Relaxed structures from a DFT study of Co at the Σ7 (321)[-111] symmetric tilt grain boundary in fcc Rh

They can include metastable forms and reference structures, such as a clean host or a free molecule. Learned potentials proposed many of the starting structures, and made any amorphous part.

A slab (1 Co and 144 Rh atoms, net moment 14.3 μB), relaxed in r2SCAN with the first 24 atoms held:
145
Lattice="8.7772 -4.1051 0 2.1943 8.2103 0 0 0 36.84" pbc="T T F"
Rh 3.808 -0.15 16.514
Rh 1.614 3.955 16.514
Rh 8.196 3.955 16.514
Rh 6.025 -1.67 17.04
Rh 3.83 2.435 17.04
Rh 10.413 2.435 17.04
Rh 8.342 -2.913 17.57
Rh 6.148 1.192 17.57
Rh 3.953 5.297 17.57
Rh 1.571 -0.426 17.893
Rh 8.153 -0.427 17.893
Rh 5.959 3.678 17.893
Rh 4.862 -0.426 18.942
Rh 2.667 3.678 18.942
Rh 9.25 3.678 18.942
Rh 2.856 1.192 19.265
Rh 9.439 1.192 19.265
Rh 7.245 5.297 19.265
Rh 9.316 -1.67 19.795
Rh 7.122 2.435 19.795
Rh 4.927 6.54 19.795
Rh 0.517 -0.15 20.321
Rh 7.099 -0.15 20.321
Rh 4.905 3.955 20.321
Rh 1.697 0.467 6.492
Rh 8.279 0.467 6.492
Rh 6.085 4.572 6.492
Rh 3.846 -1.025 6.95
Rh 1.652 3.08 6.95
Rh 8.235 3.08 6.95
Rh 6.038 -2.503 7.414
Rh 3.843 1.602 7.414
Rh 1.649 5.708 7.414
Rh 6.042 0.14 7.868
Rh 3.848 4.245 7.868
Rh 10.431 4.245 7.868
Rh 8.214 -1.349 8.344
Rh 6.02 2.756 8.345
Rh 3.825 6.862 8.344
Rh 1.636 1.313 8.91
Rh 8.219 1.313 8.91
Rh 6.024 5.418 8.91
Rh 3.849 -0.137 9.418
Rh 1.655 3.968 9.418
Rh 8.238 3.968 9.418
Rh 6.047 -1.598 9.921
Rh 3.853 2.507 9.921
Rh 10.436 2.507 9.921
Rh 8.238 -3.061 10.416
Rh 6.043 1.044 10.416
Rh 3.849 5.149 10.416
Rh 1.642 -0.428 10.938
Rh 8.225 -0.428 10.938
Rh 6.031 3.677 10.938
Rh 1.642 2.211 11.424
Rh 8.225 2.211 11.424
Rh 6.031 6.316 11.424
Rh 3.842 0.738 11.919
Rh 1.648 4.844 11.919
Rh 8.231 4.844 11.919
Rh 6.029 -0.746 12.453
Rh 3.835 3.359 12.453
Rh 10.417 3.359 12.453
Rh 8.234 -2.212 12.944
Rh 6.04 1.893 12.944
Rh 3.846 5.998 12.944
Rh 1.652 0.436 13.453
Rh 8.235 0.436 13.453
Rh 6.04 4.541 13.453
Rh 3.846 -1.023 13.972
Rh 1.652 3.082 13.972
Rh 8.235 3.082 13.972
Rh 6.037 -2.489 14.482
Rh 3.843 1.616 14.482
Rh 1.649 5.722 14.482
Rh 6.024 0.14 15.004
Rh 3.829 4.246 15.003
Rh 10.412 4.246 15.004
Rh 8.221 -1.332 15.466
Rh 6.026 2.773 15.466
Rh 3.832 6.878 15.466
Rh 1.653 1.333 15.987
Rh 8.236 1.332 15.987
Rh 6.041 5.438 15.987
Rh 7.138 -2.771 20.845
Rh 4.944 1.333 20.849
Rh 2.75 5.438 20.851
Rh 4.93 -1.332 21.369
Rh 2.734 2.773 21.369
Rh 9.318 2.771 21.37
Rh 2.732 0.139 21.831
Rh 9.314 0.14 21.833
Rh 7.121 4.245 21.834
Rh 0.551 1.615 22.353
Rh 7.133 1.615 22.355
Rh 4.941 5.721 22.354
Rh 7.137 -1.023 22.868
Rh 4.943 3.082 22.863
Rh 2.749 7.186 22.864
Rh 4.944 0.436 23.385
Rh 2.749 4.539 23.384
Rh 9.332 4.546 23.375
Rh 4.943 -2.212 23.892
Rh 2.748 1.892 23.89
Rh 9.332 1.895 23.888
Rh 2.739 -0.748 24.382
Rh 9.321 -0.748 24.382
Rh 7.126 3.363 24.381
Rh 0.554 0.733 24.905
Rh 7.133 0.738 24.922
Rh 4.939 4.843 24.919
Rh 7.128 -1.894 25.411
Rh 4.932 2.212 25.412
Rh 2.738 6.312 25.418
Rh 4.933 -0.427 25.901
Rh 2.737 3.674 25.902
Rh 9.322 3.681 25.89
Rh 2.746 1.042 26.417
Rh 9.333 1.036 26.412
Rh 7.14 5.151 26.429
Rh 9.338 -1.6 26.917
Rh 7.137 2.506 26.916
Rh 4.949 6.614 26.919
Rh 0.563 -0.129 27.415
Rh 7.143 -0.133 27.434
Rh 4.944 3.965 27.421
Rh 7.121 -2.778 27.93
Rh 4.931 1.317 27.92
Rh 2.74 5.412 27.925
Rh 9.312 2.792 28.406
Rh 4.922 -1.341 28.494
Rh 2.732 2.752 28.504
Rh 2.759 0.142 28.965
Rh 9.333 0.124 28.998
Rh 7.136 4.254 28.974
Rh 0.538 1.594 29.428
Rh 4.935 5.705 29.425
Rh 7.158 1.621 29.488
Rh 7.126 -1.025 29.902
Rh 4.965 3.077 29.884
Rh 2.745 7.175 29.914
Rh 4.995 0.469 30.342
Rh 9.368 4.527 30.36
Rh 2.777 4.579 30.363
Co 9.405 1.929 30.731

A slab (1 Co and 143 Rh atoms, net moment 14.3 μB), relaxed in r2SCAN with the first 24 atoms held:
144
Lattice="8.7772 -4.1051 0 2.1943 8.2103 0 0 0 36.84" pbc="T T F"
Rh 3.808 -0.15 16.514
Rh 1.614 3.955 16.514
Rh 8.196 3.955 16.514
Rh 6.025 -1.67 17.04
Rh 3.83 2.435 17.04
Rh 10.413 2.435 17.04
Rh 8.342 -2.913 17.57
Rh 6.148 1.192 17.57
Rh 3.953 5.297 17.57
Rh 1.571 -0.426 17.893
Rh 8.153 -0.427 17.893
Rh 5.959 3.678 17.893
Rh 4.862 -0.426 18.942
Rh 2.667 3.678 18.942
Rh 9.25 3.678 18.942
Rh 2.856 1.192 19.265
Rh 9.439 1.192 19.265
Rh 7.245 5.297 19.265
Rh 9.316 -1.67 19.795
Rh 7.122 2.435 19.795
Rh 4.927 6.54 19.795
Rh 0.517 -0.15 20.321
Rh 7.099 -0.15 20.321
Rh 4.905 3.955 20.321
Rh 1.696 0.467 6.492
Rh 8.279 0.467 6.492
Rh 6.085 4.572 6.492
Rh 3.846 -1.025 6.95
Rh 1.652 3.08 6.95
Rh 8.235 3.08 6.95
Rh 6.037 -2.503 7.414
Rh 3.843 1.603 7.414
Rh 1.649 5.708 7.414
Rh 6.042 0.14 7.868
Rh 3.848 4.245 7.868
Rh 10.431 4.245 7.868
Rh 8.214 -1.349 8.344
Rh 6.019 2.757 8.344
Rh 3.825 6.862 8.344
Rh 1.635 1.313 8.91
Rh 8.218 1.313 8.91
Rh 6.024 5.418 8.91
Rh 3.849 -0.137 9.418
Rh 1.655 3.968 9.418
Rh 8.237 3.968 9.418
Rh 6.047 -1.598 9.921
Rh 3.853 2.508 9.921
Rh 10.436 2.508 9.921
Rh 8.237 -3.061 10.416
Rh 6.043 1.044 10.416
Rh 3.849 5.149 10.416
Rh 1.642 -0.428 10.938
Rh 8.225 -0.428 10.938
Rh 6.03 3.677 10.938
Rh 1.642 2.211 11.424
Rh 8.225 2.211 11.424
Rh 6.03 6.316 11.424
Rh 3.842 0.739 11.919
Rh 1.648 4.844 11.919
Rh 8.23 4.844 11.919
Rh 6.029 -0.746 12.453
Rh 3.834 3.359 12.453
Rh 10.417 3.359 12.453
Rh 8.234 -2.212 12.944
Rh 6.04 1.893 12.944
Rh 3.846 5.998 12.944
Rh 1.652 0.436 13.453
Rh 8.234 0.436 13.453
Rh 6.04 4.541 13.453
Rh 3.846 -1.023 13.972
Rh 1.652 3.082 13.972
Rh 8.234 3.082 13.972
Rh 6.037 -2.489 14.482
Rh 3.843 1.617 14.482
Rh 1.649 5.722 14.482
Rh 6.024 0.141 15.004
Rh 3.829 4.246 15.003
Rh 10.412 4.246 15.004
Rh 8.221 -1.332 15.466
Rh 6.026 2.773 15.466
Rh 3.832 6.878 15.466
Rh 1.653 1.333 15.987
Rh 8.236 1.333 15.987
Rh 6.041 5.438 15.987
Rh 7.139 -2.773 20.848
Rh 4.944 1.333 20.847
Rh 2.75 5.437 20.849
Rh 4.929 -1.332 21.369
Rh 2.735 2.773 21.369
Rh 9.318 2.773 21.369
Rh 2.732 0.14 21.832
Rh 9.315 0.14 21.831
Rh 7.12 4.246 21.831
Rh 0.552 1.616 22.354
Rh 7.134 1.618 22.351
Rh 4.941 5.723 22.356
Rh 7.138 -1.023 22.861
Rh 4.942 3.083 22.863
Rh 2.748 7.187 22.866
Rh 4.943 0.437 23.38
Rh 2.748 4.54 23.382
Rh 9.33 4.54 23.382
Rh 4.943 -2.213 23.891
Rh 2.749 1.893 23.89
Rh 9.328 1.892 23.89
Rh 2.741 -0.743 24.385
Rh 9.322 -0.744 24.385
Rh 7.124 3.359 24.382
Rh 0.551 0.741 24.919
Rh 7.132 0.74 24.911
Rh 4.939 4.844 24.918
Rh 7.128 -1.897 25.407
Rh 4.931 2.212 25.414
Rh 2.738 6.321 25.399
Rh 4.937 -0.425 25.896
Rh 2.74 3.679 25.898
Rh 9.322 3.675 25.898
Rh 2.75 1.039 26.418
Rh 9.332 1.044 26.423
Rh 7.139 5.149 26.42
Rh 9.343 -1.591 26.916
Rh 7.146 2.504 26.916
Rh 4.95 6.614 26.916
Rh 0.561 -0.138 27.422
Rh 7.128 -0.143 27.405
Rh 4.944 3.97 27.423
Rh 7.125 -2.793 27.921
Rh 4.923 1.314 27.928
Rh 2.73 5.431 27.913
Rh 4.927 -1.346 28.484
Rh 2.74 2.77 28.505
Rh 9.317 2.755 28.488
Rh 2.75 0.133 28.977
Rh 9.34 0.135 28.973
Rh 7.138 4.247 28.969
Rh 0.554 1.622 29.418
Rh 7.152 1.593 29.418
Rh 4.933 5.694 29.43
Rh 7.138 -1.027 29.879
Rh 4.965 3.072 29.881
Rh 2.75 7.193 29.88
Co 2.819 4.572 30.236
Rh 4.994 0.463 30.342
Rh 9.38 4.572 30.34

A slab (1 Co and 143 Rh atoms, net moment 17 μB), relaxed in r2SCAN with the first 24 atoms held:
144
Lattice="8.7772 -4.1051 0 2.1943 8.2103 0 0 0 36.84" pbc="T T F"
Rh 3.808 -0.15 16.514
Rh 1.614 3.955 16.514
Rh 8.196 3.955 16.514
Rh 6.025 -1.67 17.04
Rh 3.83 2.435 17.04
Rh 10.413 2.435 17.04
Rh 8.342 -2.913 17.57
Rh 6.148 1.192 17.57
Rh 3.953 5.297 17.57
Rh 1.571 -0.426 17.893
Rh 8.153 -0.427 17.893
Rh 5.959 3.678 17.893
Rh 4.862 -0.426 18.942
Rh 2.667 3.678 18.942
Rh 9.25 3.678 18.942
Rh 2.856 1.192 19.265
Rh 9.439 1.192 19.265
Rh 7.245 5.297 19.265
Rh 9.316 -1.67 19.795
Rh 7.122 2.435 19.795
Rh 4.927 6.54 19.795
Rh 0.517 -0.15 20.321
Rh 7.099 -0.15 20.321
Rh 4.905 3.955 20.321
Rh 1.696 0.467 6.492
Rh 8.279 0.467 6.492
Rh 6.085 4.572 6.492
Rh 3.846 -1.025 6.95
Rh 1.652 3.08 6.95
Rh 8.235 3.08 6.95
Rh 6.037 -2.502 7.414
Rh 3.843 1.603 7.414
Rh 1.649 5.708 7.414
Rh 6.042 0.14 7.868
Rh 3.848 4.245 7.868
Rh 10.431 4.245 7.868
Rh 8.214 -1.348 8.345
Rh 6.02 2.757 8.344
Rh 3.825 6.862 8.345
Rh 1.636 1.313 8.91
Rh 8.218 1.313 8.91
Rh 6.024 5.418 8.91
Rh 3.849 -0.137 9.418
Rh 1.655 3.968 9.418
Rh 8.238 3.968 9.418
Rh 6.047 -1.597 9.921
Rh 3.853 2.508 9.921
Rh 10.436 2.508 9.921
Rh 8.237 -3.061 10.416
Rh 6.043 1.044 10.416
Rh 3.849 5.149 10.416
Rh 1.642 -0.428 10.938
Rh 8.225 -0.428 10.938
Rh 6.031 3.677 10.938
Rh 1.642 2.211 11.424
Rh 8.225 2.211 11.424
Rh 6.03 6.316 11.424
Rh 3.842 0.739 11.919
Rh 1.648 4.844 11.919
Rh 8.23 4.844 11.919
Rh 6.029 -0.746 12.453
Rh 3.834 3.36 12.453
Rh 10.417 3.36 12.453
Rh 8.234 -2.212 12.944
Rh 6.04 1.893 12.944
Rh 3.846 5.998 12.944
Rh 1.652 0.436 13.453
Rh 8.234 0.436 13.453
Rh 6.04 4.541 13.453
Rh 3.846 -1.023 13.972
Rh 1.652 3.083 13.972
Rh 8.234 3.082 13.972
Rh 6.037 -2.488 14.482
Rh 3.843 1.617 14.482
Rh 1.649 5.722 14.482
Rh 6.024 0.141 15.004
Rh 3.83 4.246 15.004
Rh 10.412 4.246 15.004
Rh 8.221 -1.332 15.466
Rh 6.026 2.773 15.466
Rh 3.832 6.878 15.466
Rh 1.653 1.333 15.987
Rh 8.236 1.333 15.987
Rh 6.041 5.438 15.987
Rh 7.138 -2.773 20.847
Rh 4.944 1.334 20.846
Rh 2.75 5.439 20.846
Rh 4.928 -1.332 21.369
Rh 2.734 2.775 21.369
Rh 9.316 2.772 21.368
Rh 2.734 0.145 21.837
Rh 9.316 0.142 21.833
Rh 7.12 4.246 21.831
Rh 7.133 1.617 22.35
Rh 0.551 1.617 22.351
Rh 4.939 5.723 22.354
Rh 7.138 -1.025 22.858
Rh 4.94 3.084 22.863
Rh 2.749 7.188 22.861
Rh 4.948 0.436 23.383
Rh 2.746 4.542 23.385
Rh 9.332 4.538 23.381
Rh 4.942 -2.214 23.892
Rh 2.748 1.891 23.89
Rh 9.332 1.891 23.892
Rh 2.738 -0.747 24.384
Rh 9.323 -0.742 24.382
Rh 7.125 3.356 24.381
Rh 0.552 0.738 24.914
Rh 7.127 0.736 24.908
Rh 4.934 4.844 24.916
Rh 7.131 -1.896 25.405
Rh 4.93 2.214 25.411
Rh 2.737 6.312 25.419
Rh 4.931 -0.429 25.896
Rh 2.738 3.691 25.913
Rh 9.326 3.669 25.893
Rh 2.75 1.041 26.414
Rh 9.346 1.042 26.431
Rh 7.139 5.146 26.418
Rh 9.341 -1.585 26.906
Rh 7.148 2.504 26.909
Rh 4.934 6.603 26.916
Rh 0.561 -0.156 27.417
Rh 7.138 -0.139 27.411
Rh 4.925 3.98 27.419
Rh 7.128 -2.793 27.919
Rh 4.932 1.316 27.917
Co 2.757 5.436 27.94
Rh 4.928 -1.351 28.483
Rh 2.736 2.772 28.473
Rh 9.328 2.753 28.468
Rh 9.349 0.147 28.95
Rh 2.754 0.133 28.96
Rh 7.142 4.242 28.963
Rh 0.557 1.606 29.409
Rh 7.147 1.604 29.41
Rh 4.932 5.71 29.402
Rh 2.751 7.166 29.844
Rh 7.142 -1.027 29.876
Rh 4.948 3.081 29.873
Rh 4.993 0.466 30.334
Rh 2.786 4.585 30.284
Rh 9.379 4.566 30.332

A slab (1 Co and 143 Rh atoms, net moment 12.5 μB), relaxed in r2SCAN with the first 24 atoms held:
144
Lattice="8.7772 -4.1051 0 2.1943 8.2103 0 0 0 36.84" pbc="T T F"
Rh 3.808 -0.15 16.514
Rh 1.614 3.955 16.514
Rh 8.196 3.955 16.514
Rh 6.025 -1.67 17.04
Rh 3.83 2.435 17.04
Rh 10.413 2.435 17.04
Rh 8.342 -2.913 17.57
Rh 6.148 1.192 17.57
Rh 3.953 5.297 17.57
Rh 1.571 -0.426 17.893
Rh 8.153 -0.427 17.893
Rh 5.959 3.678 17.893
Rh 4.862 -0.426 18.942
Rh 2.667 3.678 18.942
Rh 9.25 3.678 18.942
Rh 2.856 1.192 19.265
Rh 9.439 1.192 19.265
Rh 7.245 5.297 19.265
Rh 9.316 -1.67 19.795
Rh 7.122 2.435 19.795
Rh 4.927 6.54 19.795
Rh 0.517 -0.15 20.321
Rh 7.099 -0.15 20.321
Rh 4.905 3.955 20.321
Co 3.92 6.034 6.104
Rh 1.687 0.422 6.475
Rh 8.286 0.469 6.493
Rh 6.069 4.579 6.472
Rh 3.842 -1.035 6.921
Rh 1.64 3.08 6.933
Rh 8.256 3.077 6.951
Rh 1.672 5.726 7.347
Rh 6.032 -2.506 7.41
Rh 3.83 1.594 7.407
Rh 3.848 4.229 7.836
Rh 6.05 0.142 7.87
Rh 10.427 4.254 7.861
Rh 8.214 -1.341 8.341
Rh 6.023 2.752 8.331
Rh 3.826 6.897 8.429
Rh 1.635 1.327 8.905
Rh 8.223 1.317 8.915
Rh 6.031 5.412 8.91
Rh 3.855 -0.129 9.42
Rh 1.658 3.972 9.401
Rh 8.236 3.966 9.414
Rh 6.046 -1.596 9.916
Rh 3.853 2.506 9.918
Rh 10.428 2.505 9.918
Rh 8.237 -3.06 10.406
Rh 6.037 1.042 10.418
Rh 3.847 5.141 10.423
Rh 1.641 -0.425 10.945
Rh 8.224 -0.427 10.934
Rh 6.028 3.674 10.933
Rh 1.643 2.211 11.424
Rh 8.224 2.212 11.423
Rh 6.029 6.312 11.417
Rh 3.845 0.732 11.93
Rh 1.647 4.843 11.913
Rh 8.23 4.843 11.916
Rh 6.03 -0.748 12.453
Rh 3.836 3.358 12.453
Rh 10.418 3.363 12.454
Rh 8.234 -2.212 12.942
Rh 6.039 1.892 12.945
Rh 3.846 6 12.947
Rh 8.235 0.436 13.45
Rh 1.652 0.441 13.46
Rh 6.041 4.539 13.451
Rh 3.846 -1.025 13.971
Rh 1.651 3.082 13.967
Rh 8.234 3.082 13.973
Rh 6.037 -2.49 14.481
Rh 3.842 1.615 14.481
Rh 1.648 5.72 14.48
Rh 6.024 0.139 15.005
Rh 3.829 4.245 15.001
Rh 10.412 4.245 15.001
Rh 8.222 -1.332 15.466
Rh 6.025 2.773 15.466
Rh 3.832 6.877 15.465
Rh 1.652 1.334 15.99
Rh 8.235 1.333 15.986
Rh 6.041 5.438 15.985
Rh 7.139 -2.772 20.847
Rh 4.944 1.333 20.848
Rh 2.75 5.438 20.848
Rh 4.928 -1.331 21.369
Rh 2.736 2.774 21.369
Rh 9.32 2.774 21.367
Rh 2.732 0.142 21.833
Rh 9.316 0.141 21.829
Rh 7.12 4.247 21.83
Rh 0.553 1.617 22.347
Rh 7.134 1.618 22.35
Rh 4.94 5.726 22.355
Rh 7.137 -1.023 22.858
Rh 4.942 3.084 22.863
Rh 2.749 7.183 22.874
Rh 4.943 0.437 23.381
Rh 2.748 4.538 23.386
Rh 9.331 4.54 23.379
Rh 4.941 -2.212 23.89
Rh 2.748 1.894 23.891
Rh 9.327 1.888 23.889
Rh 2.738 -0.737 24.398
Rh 9.322 -0.744 24.379
Rh 7.124 3.36 24.38
Rh 0.55 0.742 24.918
Rh 7.131 0.74 24.91
Rh 4.938 4.848 24.913
Rh 7.13 -1.897 25.401
Rh 4.933 2.216 25.412
Rh 2.739 6.317 25.407
Rh 4.942 -0.424 25.899
Rh 2.742 3.685 25.905
Rh 9.323 3.674 25.887
Rh 2.751 1.04 26.418
Rh 9.339 1.045 26.421
Rh 7.139 5.148 26.415
Rh 9.34 -1.592 26.899
Rh 7.149 2.507 26.911
Rh 4.944 6.608 26.923
Rh 0.561 -0.147 27.413
Rh 7.123 -0.148 27.407
Rh 4.937 3.977 27.423
Rh 7.124 -2.799 27.914
Rh 4.922 1.316 27.919
Rh 2.728 5.394 27.997
Rh 4.92 -1.351 28.481
Rh 2.741 2.794 28.478
Rh 9.326 2.754 28.476
Rh 9.317 0.124 28.912
Rh 2.758 0.15 28.976
Rh 7.144 4.251 28.967
Rh 0.562 1.625 29.398
Rh 7.142 1.599 29.414
Rh 4.92 5.694 29.402
Rh 4.995 3.065 29.849
Rh 2.775 7.24 29.846
Rh 7.134 -1.029 29.875
Rh 4.993 0.465 30.331
Rh 9.383 4.582 30.332

A slab (1 Co and 143 Rh atoms, net moment 16.1 μB), relaxed in r2SCAN with the first 24 atoms held:
144
Lattice="8.7772 -4.1051 0 2.1943 8.2103 0 0 0 36.84" pbc="T T F"
Rh 3.808 -0.15 16.514
Rh 1.614 3.955 16.514
Rh 8.196 3.955 16.514
Rh 6.025 -1.67 17.04
Rh 3.83 2.435 17.04
Rh 10.413 2.435 17.04
Rh 8.342 -2.913 17.57
Rh 6.148 1.192 17.57
Rh 3.953 5.297 17.57
Rh 1.571 -0.426 17.893
Rh 8.153 -0.427 17.893
Rh 5.959 3.678 17.893
Rh 4.862 -0.426 18.942
Rh 2.667 3.678 18.942
Rh 9.25 3.678 18.942
Rh 2.856 1.192 19.265
Rh 9.439 1.192 19.265
Rh 7.245 5.297 19.265
Rh 9.316 -1.67 19.795
Rh 7.122 2.435 19.795
Rh 4.927 6.54 19.795
Rh 0.517 -0.15 20.321
Rh 7.099 -0.15 20.321
Rh 4.905 3.955 20.321
Rh 1.696 0.467 6.492
Rh 8.279 0.467 6.492
Rh 6.085 4.572 6.492
Rh 3.846 -1.025 6.95
Rh 1.652 3.08 6.95
Rh 8.235 3.08 6.95
Rh 6.037 -2.503 7.414
Rh 3.843 1.603 7.414
Rh 1.649 5.708 7.414
Rh 6.042 0.14 7.868
Rh 3.848 4.245 7.868
Rh 10.431 4.245 7.868
Rh 8.214 -1.349 8.345
Rh 6.019 2.757 8.344
Rh 3.825 6.862 8.344
Rh 1.636 1.313 8.91
Rh 8.218 1.313 8.91
Rh 6.024 5.418 8.91
Rh 3.849 -0.137 9.418
Rh 1.655 3.968 9.418
Rh 8.237 3.968 9.418
Rh 6.047 -1.598 9.921
Rh 3.853 2.508 9.921
Rh 10.436 2.508 9.921
Rh 8.237 -3.061 10.416
Rh 6.043 1.044 10.416
Rh 3.849 5.149 10.416
Rh 1.642 -0.428 10.938
Rh 8.225 -0.428 10.938
Rh 6.031 3.677 10.938
Rh 1.642 2.211 11.424
Rh 8.225 2.211 11.424
Rh 6.031 6.316 11.424
Rh 3.842 0.739 11.919
Rh 1.648 4.844 11.919
Rh 8.23 4.844 11.919
Rh 6.029 -0.746 12.453
Rh 3.834 3.359 12.453
Rh 10.417 3.359 12.453
Rh 8.234 -2.212 12.944
Rh 6.04 1.893 12.944
Rh 3.846 5.998 12.944
Rh 1.652 0.436 13.453
Rh 8.235 0.436 13.453
Rh 6.04 4.541 13.453
Rh 3.846 -1.023 13.972
Rh 1.652 3.082 13.972
Rh 8.234 3.082 13.972
Rh 6.037 -2.489 14.482
Rh 3.843 1.617 14.482
Rh 1.649 5.722 14.482
Rh 6.024 0.141 15.004
Rh 3.829 4.246 15.004
Rh 10.412 4.245 15.004
Rh 8.221 -1.332 15.466
Rh 6.026 2.773 15.466
Rh 3.832 6.878 15.466
Rh 1.653 1.333 15.987
Rh 8.236 1.333 15.987
Rh 6.041 5.438 15.987
Rh 7.138 -2.773 20.848
Rh 4.943 1.334 20.848
Rh 2.75 5.438 20.85
Rh 4.928 -1.33 21.368
Rh 2.735 2.776 21.371
Rh 9.317 2.773 21.369
Rh 2.731 0.142 21.832
Rh 9.315 0.14 21.833
Rh 7.12 4.246 21.83
Rh 0.551 1.618 22.353
Rh 7.133 1.616 22.352
Rh 4.94 5.723 22.353
Rh 7.134 -1.023 22.861
Rh 4.943 3.083 22.863
Rh 2.748 7.189 22.861
Rh 4.941 0.437 23.382
Rh 2.752 4.545 23.387
Rh 9.332 4.542 23.384
Rh 4.942 -2.212 23.889
Rh 2.748 1.895 23.894
Rh 9.331 1.894 23.891
Rh 2.735 -0.744 24.382
Rh 9.322 -0.74 24.375
Rh 7.127 3.358 24.38
Rh 0.551 0.74 24.915
Rh 7.134 0.738 24.915
Rh 4.944 4.844 24.918
Rh 7.127 -1.893 25.407
Rh 4.934 2.21 25.413
Rh 2.74 6.308 25.405
Rh 4.932 -0.431 25.897
Rh 2.741 3.676 25.904
Rh 9.325 3.679 25.896
Rh 2.749 1.045 26.421
Rh 9.338 1.04 26.422
Rh 7.125 5.144 26.413
Rh 9.334 -1.606 26.921
Rh 7.149 2.51 26.916
Rh 4.946 6.616 26.916
Rh 0.552 -0.127 27.427
Rh 7.144 -0.139 27.413
Rh 4.947 3.97 27.423
Rh 7.123 -2.789 27.915
Rh 4.929 1.311 27.924
Rh 2.734 5.423 27.928
Rh 4.926 -1.352 28.49
Rh 2.714 2.74 28.509
Rh 9.318 2.771 28.493
Rh 2.745 0.147 28.966
Rh 9.336 0.117 28.971
Rh 7.154 4.248 28.97
Co 0.563 1.603 29.364
Rh 7.144 1.603 29.415
Rh 4.943 5.715 29.422
Rh 7.155 -1.03 29.878
Rh 4.947 3.069 29.888
Rh 2.748 7.185 29.885
Rh 4.996 0.471 30.344
Rh 2.817 4.553 30.339
Rh 9.491 4.629 30.334

A slab (1 Co and 143 Rh atoms, net moment 1.6 μB), relaxed in r2SCAN with the first 24 atoms held:
144
Lattice="8.7772 -4.1051 0 2.1943 8.2103 0 0 0 36.84" pbc="T T F"
Rh 3.808 -0.15 16.514
Rh 1.614 3.955 16.514
Rh 8.196 3.955 16.514
Rh 6.025 -1.67 17.04
Rh 3.83 2.435 17.04
Rh 10.413 2.435 17.04
Rh 8.342 -2.913 17.57
Rh 6.148 1.192 17.57
Rh 3.953 5.297 17.57
Rh 1.571 -0.426 17.893
Rh 8.153 -0.427 17.893
Rh 5.959 3.678 17.893
Rh 4.862 -0.426 18.942
Rh 2.667 3.678 18.942
Rh 9.25 3.678 18.942
Rh 2.856 1.192 19.265
Rh 9.439 1.192 19.265
Rh 7.245 5.297 19.265
Rh 9.316 -1.67 19.795
Rh 7.122 2.435 19.795
Rh 4.927 6.54 19.795
Rh 0.517 -0.15 20.321
Rh 7.099 -0.15 20.321
Rh 4.905 3.955 20.321
Rh 1.696 0.467 6.492
Rh 8.279 0.467 6.492
Rh 6.085 4.572 6.492
Rh 3.846 -1.025 6.95
Rh 1.652 3.08 6.95
Rh 8.235 3.08 6.95
Rh 6.037 -2.503 7.414
Rh 3.843 1.603 7.414
Rh 1.649 5.708 7.414
Rh 6.042 0.14 7.868
Rh 3.848 4.245 7.868
Rh 10.431 4.245 7.868
Rh 8.214 -1.349 8.344
Rh 6.019 2.757 8.344
Rh 3.825 6.862 8.344
Rh 1.635 1.313 8.91
Rh 8.218 1.313 8.91
Rh 6.024 5.418 8.91
Rh 3.849 -0.137 9.418
Rh 1.655 3.968 9.418
Rh 8.237 3.968 9.418
Rh 6.047 -1.598 9.921
Rh 3.853 2.508 9.921
Rh 10.436 2.508 9.921
Rh 8.237 -3.061 10.416
Rh 6.043 1.044 10.416
Rh 3.849 5.149 10.416
Rh 1.642 -0.428 10.938
Rh 8.225 -0.428 10.938
Rh 6.03 3.677 10.938
Rh 1.642 2.211 11.424
Rh 8.225 2.211 11.424
Rh 6.03 6.316 11.424
Rh 3.842 0.739 11.919
Rh 1.648 4.844 11.919
Rh 8.23 4.844 11.919
Rh 6.029 -0.746 12.453
Rh 3.834 3.359 12.453
Rh 10.417 3.359 12.453
Rh 8.234 -2.212 12.944
Rh 6.04 1.893 12.944
Rh 3.846 5.998 12.944
Rh 1.652 0.436 13.453
Rh 8.234 0.436 13.453
Rh 6.04 4.541 13.453
Rh 3.846 -1.023 13.972
Rh 1.652 3.082 13.972
Rh 8.234 3.082 13.972
Rh 6.037 -2.489 14.482
Rh 3.843 1.617 14.482
Rh 1.649 5.722 14.482
Rh 6.024 0.141 15.004
Rh 3.829 4.246 15.003
Rh 10.412 4.246 15.004
Rh 8.221 -1.332 15.466
Rh 6.026 2.773 15.466
Rh 3.832 6.878 15.466
Rh 1.653 1.333 15.987
Rh 8.236 1.333 15.987
Rh 6.041 5.438 15.987
Rh 7.139 -2.773 20.848
Rh 4.944 1.333 20.847
Rh 2.75 5.437 20.849
Rh 4.929 -1.332 21.369
Rh 2.735 2.773 21.369
Rh 9.318 2.773 21.369
Rh 2.732 0.14 21.832
Rh 9.315 0.14 21.831
Rh 7.12 4.246 21.831
Rh 0.552 1.616 22.354
Rh 7.134 1.618 22.351
Rh 4.941 5.723 22.356
Rh 7.138 -1.023 22.861
Rh 4.942 3.083 22.863
Rh 2.748 7.187 22.866
Rh 4.943 0.437 23.38
Rh 2.748 4.54 23.382
Rh 9.33 4.54 23.382
Rh 4.943 -2.213 23.891
Rh 2.749 1.893 23.89
Rh 9.328 1.892 23.89
Rh 2.741 -0.743 24.385
Rh 9.322 -0.744 24.385
Rh 7.124 3.359 24.382
Rh 0.551 0.741 24.919
Rh 7.132 0.74 24.911
Rh 4.939 4.844 24.918
Rh 7.128 -1.897 25.407
Rh 4.931 2.212 25.414
Rh 2.738 6.321 25.399
Rh 4.937 -0.425 25.896
Rh 2.74 3.679 25.898
Rh 9.322 3.675 25.898
Rh 2.75 1.039 26.418
Rh 9.332 1.044 26.423
Rh 7.139 5.149 26.42
Rh 9.343 -1.591 26.916
Rh 7.146 2.504 26.916
Rh 4.95 6.614 26.916
Rh 0.561 -0.138 27.422
Rh 7.128 -0.143 27.405
Rh 4.944 3.97 27.423
Rh 7.125 -2.793 27.921
Rh 4.923 1.314 27.928
Rh 2.73 5.431 27.913
Rh 4.927 -1.346 28.484
Rh 2.74 2.77 28.505
Rh 9.317 2.755 28.488
Rh 2.75 0.133 28.977
Rh 9.34 0.135 28.973
Rh 7.138 4.247 28.969
Rh 0.554 1.622 29.418
Rh 7.152 1.593 29.418
Rh 4.933 5.694 29.43
Rh 7.138 -1.027 29.879
Rh 4.965 3.072 29.881
Rh 2.75 7.193 29.88
Co 2.819 4.572 30.236
Rh 4.994 0.463 30.342
Rh 9.38 4.572 30.34
